Relaxed surfaces of ZrSiSe (P4/nmm)

Miller indices refer to the conventional cell with roughly a = 3.6 Å, c = 8.4 Å. A slab's termination, or an adsorbate's site, needn't be the most stable one. Unless it was free, the lattice is the bulk crystal's, which may come from another functional.

A (001) slab (4 Se, 4 Si and 4 Zr atoms), relaxed in r2SCAN:
12
Lattice="3.6038 0 0 0 3.6038 0 0 0 30.1048" pbc="T T F"
Se 2.703 2.703 7.44
Zr 0.901 0.901 8.573
Si 2.703 0.901 10.722
Si 0.901 2.703 10.722
Zr 2.703 2.703 12.886
Se 0.901 0.901 13.93
Se 2.703 2.703 16.175
Zr 0.901 0.901 17.219
Si 2.703 0.901 19.382
Si 0.901 2.703 19.382
Zr 2.703 2.703 21.532
Se 0.901 0.901 22.665

A (111) slab (10 Se, 10 Si and 10 Zr atoms), relaxed in r2SCAN:
30
Lattice="5.0965 0 0 2.5483 9.0477 0 0 0 26.0104" pbc="T T F"
Se 2.548 2.563 7.506
Zr 5.097 1.76 7.802
Si 3.832 8.385 8.174
Si 6.361 8.385 8.173
Se 5.097 4.966 8.277
Zr 2.548 5.928 8.751
Zr 2.548 1.064 10.002
Se 5.097 2.101 10.35
Si 3.815 7.65 10.545
Si 6.378 7.65 10.545
Se 2.548 4.184 10.801
Zr 5.097 5.173 11.109
Zr 5.097 0.287 12.452
Se 2.548 1.299 12.712
Si 3.827 6.895 13.005
Si 6.366 6.895 13.005
Se 5.097 3.443 13.299
Zr 2.548 4.455 13.558
Zr 5.097 8.616 14.902
Se 5.097 0.557 15.209
Si 3.815 6.139 15.465
Si 6.378 6.139 15.465
Se 2.548 2.64 15.66
Zr 5.096 3.677 16.008
Zr 2.548 7.861 17.26
Se 5.096 8.823 17.733
Si 3.832 5.404 17.837
Si 6.361 5.404 17.837
Zr 2.548 2.982 18.209
Se 5.096 2.179 18.505

A (113) slab (12 Se, 12 Si and 12 Zr atoms), relaxed in r2SCAN:
36
Lattice="5.0965 0 0 2.5483 11.5677 0 0 0 26.8949" pbc="T T F"
Se 5.096 3.471 7.552
Zr 2.548 4.174 8.347
Si 3.83 6.592 8.811
Si 6.363 6.591 8.811
Se 2.548 1.682 9.352
Zr 2.548 8.906 9.418
Se 5.097 9.68 9.444
Zr 5.096 2.504 10.085
Si 1.289 4.945 10.672
Si 3.807 4.945 10.672
Se 2.548 11.52 11.135
Zr 5.097 7.387 11.214
Zr 2.548 0.733 11.931
Se 2.548 8.151 11.887
Si 1.273 3.184 12.532
Si 3.824 3.184 12.532
Zr 2.548 5.637 13.109
Se 5.096 9.782 13.072
Se 5.097 6.396 13.823
Zr 2.548 10.541 13.786
Si 1.276 1.426 14.363
Si 3.821 1.426 14.363
Zr 5.097 3.877 14.964
Se 2.548 8.027 15.007
Zr 5.096 8.791 15.681
Se 2.548 4.658 15.76
Si 3.808 11.233 16.223
Si 6.386 11.233 16.223
Zr 2.548 2.106 16.81
Se 5.097 2.928 17.543
Se 5.096 6.498 17.451
Zr 2.548 7.272 17.476
Si 3.83 9.587 18.084
Si 6.363 9.586 18.084
Zr 5.097 0.436 18.548
Se 2.548 1.139 19.343

A (101) slab (10 Se, 10 Si and 10 Zr atoms), relaxed in r2SCAN:
30
Lattice="3.6038 0 0 0 9.3998 0 0 0 30.8436" pbc="T T F"
Se 2.703 2.002 7.436
Si 2.703 7.535 7.919
Zr 0.901 0.41 8.675
Zr 2.703 4.961 8.85
Si 0.901 7.018 9.505
Se 0.901 3.32 10.032
Se 2.703 0.541 10.771
Si 2.703 6.287 11.27
Zr 2.703 3.608 12.107
Zr 0.901 8.297 12.075
Si 0.901 5.616 12.909
Se 0.901 1.936 13.351
Se 2.703 8.57 14.148
Si 2.703 4.904 14.603
Zr 2.703 2.215 15.429
Zr 0.901 6.913 15.415
Si 0.901 4.224 16.241
Se 0.901 0.558 16.696
Se 2.703 7.192 17.492
Si 2.703 3.512 17.934
Zr 0.901 5.52 18.737
Zr 2.703 0.83 18.768
Si 0.901 2.841 19.574
Se 0.901 8.587 20.073
Se 2.703 5.808 20.811
Si 2.703 2.11 21.338
Zr 0.901 4.167 21.993
Zr 2.703 8.717 22.168
Si 0.901 1.593 22.925
Se 0.901 7.126 23.408

A (212) slab (14 Se, 14 Si and 14 Zr atoms), relaxed in r2SCAN:
42
Lattice="8.0583 0 0 1.6117 9.2606 0 0 0 25.6068" pbc="T T F"
Se 8.528 7.517 7.397
Si 7.793 1.898 7.956
Zr 2.669 8.663 8.192
Zr 8.579 4.407 8.722
Se 5.223 8.21 8.744
Si 2.011 2.077 8.767
Se 2.917 5.615 8.937
Zr 6.032 0.042 9.376
Si 4.401 2.37 9.416
Si 6.848 2.653 10.103
Zr 5.19 4.942 10.204
Se 7.618 6.215 10.467
Se 1.957 8.575 10.646
Si 1.203 2.924 10.934
Zr 2.834 0.562 10.96
Zr 2.019 5.562 11.619
Si 3.632 3.188 11.672
Se 4.44 6.834 12.019
Se 6.873 9.186 12.013
Si 6.025 3.49 12.43
Zr 7.64 1.213 12.484
Zr 6.865 6.08 13.123
Si 8.48 3.803 13.177
Se 2.007 0.459 13.588
Se 9.243 7.368 13.594
Si 2.815 4.104 13.935
Zr 4.428 1.731 13.988
Zr 3.613 6.73 14.647
Si 5.244 4.369 14.673
Se 6.101 7.978 14.961
Se 6.887 1.077 15.139
Zr 1.257 2.35 15.402
Si 7.657 4.64 15.504
Si 2.046 4.923 16.191
Zr 8.473 7.251 16.231
Se 3.53 1.678 16.67
Si 4.435 5.216 16.839
Zr 5.926 2.886 16.884
Se 2.835 8.343 16.863
Zr 5.389 7.89 17.415
Si 6.712 5.395 17.65
Se 7.589 9.036 18.209

A (112) slab (10 Se, 10 Si and 10 Zr atoms), relaxed in r2SCAN:
30
Lattice="5.0965 0 0 0 10.0669 0 0 0 24.8446" pbc="T T F"
Se 0 4.342 7.438
Zr 2.548 5.124 8.114
Se 0 0.702 8.241
Si 1.254 7.581 8.156
Si 3.842 7.581 8.156
Zr 2.548 9.961 8.313
Se 2.548 2.823 9.541
Zr 0 3.742 10.127
Si 1.283 6.281 10.275
Si 3.814 6.281 10.275
Zr 0 8.8 10.36
Se 2.548 9.696 10.879
Se 0 1.487 11.751
Zr 2.548 2.384 12.311
Si 1.268 4.906 12.422
Si 3.829 4.906 12.422
Zr 2.548 7.429 12.534
Se 0 8.326 13.093
Se 2.548 0.117 13.966
Zr 0 1.013 14.484
Si 1.283 3.532 14.57
Si 3.814 3.532 14.57
Zr 0 6.071 14.717
Se 2.548 6.99 15.304
Zr 2.548 9.919 16.532
Se 0 9.111 16.603
Si 1.254 2.232 16.689
Si 3.842 2.232 16.689
Zr 2.548 4.689 16.731
Se 0 5.471 17.406
